Relaxed point defects in Ag3Na2Mg2Tl5Hg2S14 (C2/m)

Each is one defect in a periodic cell, named by the atoms that it adds and removes. Nearby atoms may have rearranged, and its site needn't be the most stable one. Unless it was free, the lattice is the bulk crystal's, which may come from another functional.

One Ag vacancy (Ag11Hg8Mg8Na8S56Tl20), relaxed in r2SCAN:
111
Lattice="2.2521 7.7244 -6.4306 -2.2521 7.7244 6.4306 21.3533 -13.5177 6.4268" pbc="T T T"
S 3.43 5.704 -4.722
Tl 4.491 3.831 -3.172
Tl 1.147 5.725 -3.219
Tl 4.636 7.681 -3.249
Tl 1.16 9.57 -3.217
S 5.68 2.019 -1.715
S 5.688 5.793 -1.663
S 2.103 3.777 -1.596
S 2.043 7.635 -1.573
S 2.074 11.507 -1.578
S 8.882 0.195 -1.33
S 12.237 1.651 -1.331
S 8.848 4.056 -1.266
Mg 13.399 -0.206 -0.179
Na 20.219 -3.924 -0.044
Ag 16.881 -1.918 -0.049
Mg 9.96 -1.78 -0.014
Na 3.454 1.874 0.022
Mg 10.048 1.999 -0.026
Ag 0.022 3.794 -0.004
Ag 6.711 3.851 0.049
Na 3.417 5.751 0.022
Mg 10.042 5.878 0.008
Ag 0.013 7.649 -0.013
Na 3.416 9.595 0.009
Ag 0.025 11.513 -0.012
Ag 0.024 15.388 -0.009
Ag 6.703 7.735 0.06
S 14.805 -1.641 1.327
S 14.823 2.23 1.341
S 11.395 -4.208 1.481
S 11.379 -0.336 1.451
S 11.367 3.516 1.466
S 21.561 -5.874 1.565
S 17.95 -3.848 1.637
S 17.969 0.011 1.65
S 4.68 -0.042 1.725
S 1.163 1.83 1.704
S 4.764 3.852 1.698
S 1.158 5.672 1.699
S 4.756 7.706 1.672
S 1.175 9.561 1.705
S 4.773 11.561 1.67
S 8.044 -1.518 1.892
S 8.036 2.352 1.878
S 8.025 6.181 1.854
Tl 19.119 -5.85 3.138
Hg 12.279 -5.74 3.141
Tl 19.129 -1.993 3.138
Hg 12.287 -1.865 3.118
Hg 12.289 2 3.127
Hg 12.274 5.866 3.133
Tl 15.617 -7.726 3.169
Tl 15.618 -3.872 3.171
Hg 9.082 -3.605 3.209
Tl 5.725 -1.955 3.218
Tl 15.617 -0.01 3.174
Tl 5.726 1.87 3.201
Tl 2.304 3.827 3.24
Tl 15.618 3.861 3.177
Tl -1.103 5.712 3.205
Tl -1.108 9.576 3.201
Hg 9.082 0.207 3.271
Hg 9.081 4.074 3.268
Tl 5.708 5.801 3.299
Tl 2.275 7.685 3.282
Hg 8.963 7.931 3.335
Tl 5.691 9.624 3.273
S 16.576 -9.727 4.731
S 20.211 -7.879 4.709
S 13.288 -7.338 4.673
S 16.585 -5.86 4.736
S 20.203 -3.989 4.698
S 13.289 -3.463 4.66
S 16.583 -1.993 4.734
S 20.226 -0.117 4.711
S 13.272 0.395 4.664
S 16.582 1.863 4.733
S 13.252 4.257 4.671
S 3.43 5.789 4.747
S 3.442 1.948 4.76
S -0.158 7.647 4.841
S 9.952 -2.237 5.109
S 9.921 1.627 5.108
S 9.902 5.49 5.108
S 6.57 0.196 5.183
S 6.574 4.057 5.203
Mg 11.147 -4.064 6.269
Mg 11.131 -0.211 6.275
Mg 11.145 3.667 6.268
Na 17.967 -7.784 6.39
Ag 14.637 -5.78 6.381
Na 17.974 -3.919 6.387
Ag 14.633 -1.913 6.374
Na 17.971 -0.062 6.387
Ag 14.628 1.949 6.377
Na 1.188 5.746 6.445
Mg 7.766 2.015 6.466
Ag 4.448 3.893 6.482
S 12.568 -1.651 7.761
S 12.556 2.208 7.758
S 9.13 -0.336 7.899
S 19.297 -9.745 8.007
S 19.33 -5.878 7.985
S 19.338 -2.006 7.99
S 15.734 -3.848 8.08
S 15.716 0.016 8.073
S 5.785 2.318 8.301
Tl 16.854 -5.853 9.592
Tl 16.859 -1.989 9.581
S 17.98 -3.993 11.144
